Relaxed point defects in Hf5TaC4 (C2/m)

Each is one defect in a periodic cell, named by the atoms that it adds and removes. Nearby atoms may have rearranged, and its site needn't be the most stable one. Unless it was free, the lattice is the bulk crystal's, which may come from another functional.

Te in place of one C atom (C23Hf30Ta6Te), relaxed in r2SCAN:
60
Lattice="5.4246 -4.8916 6.3132 5.4246 4.8916 6.3132 -3.1483 0 12.6518" pbc="T T T"
Ta -0.76 0 3.136
C 1.422 0 3.784
Hf 2.913 -3.264 7.4
Hf 2.896 0 7.407
Hf 2.913 3.264 7.4
C 5.042 -3.245 7.924
C 5.04 0 7.924
C 5.042 3.245 7.924
Hf 7.183 -3.226 8.594
Hf 7.202 0 8.559
Hf 7.183 3.226 8.594
C 2.452 -1.629 8.841
C 2.452 1.629 8.841
Ta 4.657 -1.624 9.428
Ta 4.657 1.624 9.428
Ta -2.355 0 9.491
C -0.158 0 9.948
C 6.82 -1.612 10.089
C 6.82 1.612 10.089
Hf 2.084 -3.255 10.37
Hf 2.087 0 10.375
Hf 2.084 3.255 10.37
C 4.273 -3.335 10.947
C 4.273 3.335 10.947
C 4.244 0 11
Hf 6.419 -3.264 11.535
Hf -0.465 -1.613 11.501
Hf 6.373 0 11.539
Hf -0.465 1.613 11.501
Hf 6.419 3.264 11.535
Hf 3.821 -1.862 12.382
Hf 3.821 1.862 12.382
Hf -2.982 0 12.724
Hf 0.73 0 13.753
Te 3.287 0 14.121
C 3.369 -3.276 14.245
C 3.369 3.276 14.245
Hf 5.596 -3.261 14.769
Hf 5.812 0 14.819
Hf 5.596 3.261 14.769
C 7.944 0 15.183
C 0.835 -1.66 15.36
C 0.835 1.66 15.36
Ta 3.024 -1.838 15.994
Ta 3.024 1.838 15.994
C 5.273 -1.643 16.306
C 5.273 1.643 16.306
Hf 0.538 0 16.834
C 2.73 -3.295 17.449
C 2.735 0 17.389
C 2.73 3.295 17.449
Hf 4.924 0 17.801
Hf 9.186 0 18.936
Hf 2.373 -1.623 19.027
Hf 2.373 1.623 19.027
Hf 6.603 -1.631 20.137
Hf 6.603 1.631 20.137
C 6.291 0 21.643
Hf 5.923 -1.594 23.182
Hf 5.923 1.594 23.182
